Relaxed structures from a DFT study of N at the Σ11 (113)[1-10] symmetric tilt grain boundary in bcc Mo

They can include metastable forms and reference structures, such as a clean host or a free molecule. Learned potentials proposed many of the starting structures, and made any amorphous part.

A slab (Mo168N), relaxed in r2SCAN with the first 24 atoms held:
169
Lattice="6.6838 7.3892 0 -6.6838 7.3892 0 0 0 38.97" pbc="T T F"
Mo -5.569 8.437 18.043
Mo -1.113 8.437 18.043
Mo 3.343 8.437 18.043
Mo 1.115 3.625 18.766
Mo -1.113 11.015 18.766
Mo 3.343 11.015 18.766
Mo -3.341 6.361 18.899
Mo 1.115 6.361 18.899
Mo 5.571 6.361 18.899
Mo -1.113 4.411 20.211
Mo 3.343 4.411 20.211
Mo -5.569 7.198 20.186
Mo -1.113 7.197 20.186
Mo 3.343 7.198 20.186
Mo 1.115 11.8 20.211
Mo -1.113 1.77 20.384
Mo -3.341 9.159 20.384
Mo 1.115 9.159 20.384
Mo -3.341 6.44 21.475
Mo 1.115 6.44 21.475
Mo 5.571 6.44 21.475
Mo -3.341 3.725 21.682
Mo 1.115 3.724 21.682
Mo -1.113 11.114 21.682
Mo -3.297 7.669 6.502
Mo 5.533 7.67 6.503
Mo 1.117 7.611 6.557
N 1.117 5.518 6.847
Mo -1.176 2.837 6.915
Mo -3.272 10.227 6.916
Mo 1.117 10.35 6.931
Mo -0.964 5.606 7.294
Mo 3.199 5.606 7.293
Mo 1.119 12.987 7.359
Mo -5.565 8.336 7.683
Mo -1.104 8.327 7.703
Mo 3.34 8.327 7.704
Mo 1.12 3.653 8.049
Mo -1.121 11.037 8.154
Mo 3.358 11.037 8.153
Mo -3.33 6.354 8.607
Mo 5.568 6.355 8.605
Mo 1.118 6.425 8.787
Mo -1.097 1.691 9.142
Mo -3.348 9.079 9.142
Mo 1.119 9.114 9.137
Mo -1.1 4.375 9.592
Mo 3.339 4.376 9.591
Mo 1.119 11.776 9.61
Mo -5.566 7.044 10.091
Mo -1.129 7.049 10.11
Mo 3.366 7.049 10.109
Mo 1.119 2.333 10.536
Mo -1.113 9.724 10.549
Mo 3.35 9.724 10.549
Mo -3.34 5.005 11.034
Mo 1.118 4.986 11.044
Mo -1.108 12.394 11.034
Mo -3.339 7.691 11.517
Mo 1.117 7.704 11.543
Mo 5.575 7.69 11.517
Mo -1.112 2.986 11.999
Mo -3.337 10.374 12
Mo 1.118 10.382 12.007
Mo -1.109 5.669 12.464
Mo 3.344 5.67 12.464
Mo 1.118 13.063 12.461
Mo -5.567 8.36 12.932
Mo -1.111 8.366 12.947
Mo 3.346 8.366 12.947
Mo 1.117 3.657 13.398
Mo -1.113 11.047 13.398
Mo 3.347 11.047 13.398
Mo -3.339 6.349 13.88
Mo 1.117 6.347 13.886
Mo 5.574 6.349 13.881
Mo -1.108 1.659 14.371
Mo -3.341 9.049 14.372
Mo 1.117 9.052 14.377
Mo -1.111 4.325 14.838
Mo 3.344 4.324 14.838
Mo 1.117 11.715 14.839
Mo -5.568 7.002 15.294
Mo -1.113 7.004 15.293
Mo 3.346 7.004 15.293
Mo 1.116 2.324 15.805
Mo -1.113 9.717 15.811
Mo 3.346 9.716 15.812
Mo -3.341 4.945 16.244
Mo 1.116 4.946 16.244
Mo -1.113 12.334 16.244
Mo -3.34 7.7 16.694
Mo 1.115 7.701 16.696
Mo 5.571 7.699 16.695
Mo -1.114 2.981 17.336
Mo -3.341 10.37 17.337
Mo 1.114 10.371 17.336
Mo -1.112 5.628 17.641
Mo 3.344 5.628 17.641
Mo 1.116 13.018 17.641
Mo -5.568 8.527 22.312
Mo -1.112 8.527 22.312
Mo 3.343 8.527 22.312
Mo -1.113 5.727 22.774
Mo 3.342 5.727 22.774
Mo 1.114 13.116 22.774
Mo -1.113 3.088 23.093
Mo -3.341 10.477 23.094
Mo 1.115 10.477 23.094
Mo -3.341 7.812 23.676
Mo 1.115 7.812 23.676
Mo 5.571 7.812 23.676
Mo -3.341 5.069 24.159
Mo 1.115 5.069 24.159
Mo -1.113 12.459 24.159
Mo 1.116 2.427 24.593
Mo -1.112 9.817 24.593
Mo 3.344 9.817 24.593
Mo -5.568 7.113 25.101
Mo -1.112 7.113 25.1
Mo 3.344 7.113 25.101
Mo -1.113 4.421 25.575
Mo 3.342 4.421 25.575
Mo 1.114 11.81 25.575
Mo -1.112 1.758 26.015
Mo -3.34 9.148 26.015
Mo 1.116 9.148 26.015
Mo -3.34 6.45 26.493
Mo 1.116 6.45 26.493
Mo 5.572 6.45 26.493
Mo -3.34 3.766 26.973
Mo 1.116 3.766 26.973
Mo -1.112 11.156 26.973
Mo -5.568 8.46 27.46
Mo -1.112 8.46 27.46
Mo 3.344 8.46 27.46
Mo -1.112 5.78 27.945
Mo 3.344 5.781 27.945
Mo 1.116 13.17 27.945
Mo -1.112 3.106 28.415
Mo -3.34 10.495 28.415
Mo 1.116 10.495 28.415
Mo -3.339 7.829 28.869
Mo 1.117 7.829 28.869
Mo 5.572 7.829 28.869
Mo -3.34 5.157 29.365
Mo 1.116 5.157 29.365
Mo -1.112 12.546 29.365
Mo 1.116 2.475 29.817
Mo -1.112 9.864 29.817
Mo 3.344 9.864 29.817
Mo -5.569 7.133 30.364
Mo -1.113 7.133 30.364
Mo 3.343 7.133 30.364
Mo -1.113 4.405 30.818
Mo 3.343 4.405 30.818
Mo 1.115 11.794 30.818
Mo -1.113 1.719 31.27
Mo -3.341 9.109 31.27
Mo 1.115 9.109 31.27
Mo -3.341 6.389 31.606
Mo 1.115 6.389 31.606
Mo 5.571 6.389 31.606
Mo 1.114 3.688 32.036
Mo -1.114 11.077 32.036
Mo 3.342 11.077 32.036
Mo -5.57 8.513 32.46
Mo -1.114 8.513 32.46
Mo 3.342 8.513 32.46
